Relaxed surfaces of Cu3Cl2O (Imm2)

Miller indices refer to the conventional cell with roughly a = 3.4 Å, b = 11.0 Å, c = 5.2 Å. A slab's termination, or an adsorbate's site, needn't be the most stable one. Unless it was free, the lattice is the bulk crystal's, which may come from another functional.

A (112) slab (12 Cl, 18 Cu and 6 O atoms, net moment 5.9 μB), relaxed in r2SCAN with the first 14 atoms held:
36
Lattice="6.3388 0 0 -2.4105 7.7392 0 0 0 25.545" pbc="T T F"
O 3.048 7.569 10.494
Cl 0.071 5.95 11.06
Cu -0.929 3.773 11.407
Cl 3.211 4.356 11.702
Cu 5.75 0.983 11.935
Cu 1.94 2.317 11.994
O 0.127 2.617 12.49
Cl 3.488 0.998 13.055
Cu 0.077 6.56 13.402
Cl -2.121 7.143 13.698
Cu 0.418 3.77 13.93
Cu 2.947 5.104 13.989
O 1.134 5.404 14.485
Cl 4.495 3.785 15.051
Cl 4.239 0.403 6.746
Cl -0.917 6.211 7.539
Cu 1.559 6.181 7.619
Cu 3.819 4.915 8.213
O 2.007 4.655 8.593
Cu 4.753 0.548 8.885
Cl 5.09 2.968 9.046
Cu 0.953 3.192 9.069
Cu -1.666 7.098 9.528
Cl 2.042 1.354 9.739
Cu 2.31 5.921 10.024
Cu 3.454 1.652 15.411
Cl 1.313 2.273 15.716
Cu 0.1 0.203 15.981
Cu 1.402 6.491 15.984
O 4.574 0.421 16.349
Cl -0.785 6.74 17.132
Cu 4.981 1.72 17.527
Cu 4.812 4.702 17.69
Cl 2.472 5.085 17.847
Cu 0.738 3.805 18.026
O -0.896 3.141 18.472
